Relaxed structures: Mg0.125Zn0.875O/Mg0.125Cd0.125Zn0.75O on GaN(10−10)

Each layer is strained to the substrate's lattice, and an alloy is one quasirandom cell.

A superlattice of the two layers (Cd4Mg8O64Zn52), relaxed in r2SCAN:
128
Lattice="10.362 0 0 0 6.364 0 0 0 23.0081" pbc="T T T"
O 5.903 1.585 0.908
Zn 8.989 1.591 0.917
O 0.684 4.779 0.889
Zn 3.844 4.784 0.895
O 5.821 4.774 0.872
Zn 9.063 4.759 0.875
Zn 3.929 1.574 0.986
O 0.579 1.58 1.121
Zn 1.269 3.204 1.928
O 3.25 3.186 1.89
Zn 6.454 3.204 1.881
O 8.421 3.202 1.892
Mg 1.264 6.334 1.922
Zn 6.471 6.337 1.886
O 8.438 6.331 1.891
O 3.225 6.355 1.909
O 5.834 3.181 3.745
O 5.817 6.361 3.74
O 0.654 3.189 3.793
Zn 3.855 3.177 3.765
Zn 9.045 3.179 3.753
O 0.67 6.345 3.775
Mg 3.862 6.361 3.756
Zn 9.058 6.355 3.758
Zn 1.267 1.58 4.747
O 3.249 1.576 4.721
Zn 6.456 1.583 4.718
O 8.429 1.584 4.732
O 3.251 4.782 4.709
Zn 6.456 4.777 4.719
O 8.424 4.77 4.735
Zn 1.275 4.772 4.768
O 0.656 1.599 6.613
Zn 3.856 1.61 6.592
O 5.836 1.597 6.591
Zn 9.044 1.584 6.601
O 0.646 4.764 6.614
Zn 3.87 4.758 6.564
O 5.844 4.773 6.591
Zn 9.038 4.779 6.598
O 3.25 6.351 7.534
Zn 6.445 0.004 7.574
O 8.418 0 7.584
Mg 1.267 3.186 7.56
O 3.224 3.201 7.554
Zn 6.462 3.185 7.578
O 8.432 3.182 7.582
Zn 1.271 6.359 7.564
O 0.663 3.22 9.411
Mg 3.863 3.218 9.392
O 5.822 3.188 9.446
Zn 9.055 3.21 9.449
O 0.651 6.333 9.426
Zn 3.856 6.337 9.4
Zn 9.043 6.342 9.446
O 5.839 0.003 9.452
O 3.177 1.608 10.198
Zn 1.213 1.599 10.367
Zn 6.515 1.603 10.388
O 8.483 1.596 10.421
O 3.275 4.764 10.449
Zn 6.447 4.772 10.442
Zn 1.284 4.773 10.452
O 8.419 4.774 10.459
O 0.678 1.583 12.247
Cd 3.877 1.593 12.227
O 6.051 1.593 12.299
Zn 9.043 1.599 12.318
O 0.634 4.792 12.298
Zn 3.864 4.791 12.339
O 5.848 4.778 12.331
Mg 9.047 4.768 12.31
Mg 1.231 0.013 13.272
Zn 1.23 3.182 13.258
Zn 6.501 3.198 13.327
O 8.468 3.2 13.306
O 8.484 6.349 13.302
Zn 6.514 6.354 13.324
O 3.194 3.282 13.392
O 3.173 6.284 13.395
O 0.596 0.137 15.09
O 0.595 3.035 15.092
Zn 3.916 0.036 15.189
O 5.898 0.01 15.192
Zn 9.008 0.037 15.201
Zn 9.005 3.142 15.197
Zn 3.91 3.15 15.196
O 5.893 3.173 15.197
O 3.412 4.778 16.115
Zn 1.284 1.579 16.209
Zn 6.447 1.591 16.235
Cd 1.234 4.771 16.195
Zn 6.508 4.774 16.178
O 8.504 4.771 16.209
O 3.28 1.592 16.251
O 8.412 1.59 16.252
O 0.654 1.607 18.078
Zn 3.85 1.605 18.146
O 5.834 1.593 18.114
Mg 9.059 1.58 18.094
O 6.104 4.771 18.1
Zn 8.995 4.773 18.137
Cd 3.926 4.78 18.191
O 0.618 4.765 18.252
Zn 1.218 0.031 19.132
Zn 6.507 0.031 19.131
O 8.469 0.033 19.118
O 8.482 3.138 19.115
Mg 1.221 3.158 19.141
Zn 6.518 3.151 19.13
O 3.183 0.136 19.26
O 3.166 3.066 19.259
O 5.89 3.183 20.99
Zn 8.999 3.192 21.015
O 0.588 3.267 20.96
O 0.587 6.268 20.97
Zn 8.996 6.348 21.011
O 5.885 6.357 20.992
Zn 3.908 0 21.063
Zn 3.913 3.178 21.055
Zn 6.447 1.587 22.025
O 8.438 1.587 22.032
Zn 1.266 4.759 22.008
O 3.255 4.77 22.023
Zn 6.45 4.77 22.019
O 8.413 4.77 22.033
Cd 1.297 1.593 22.102
O 3.475 1.591 22.104
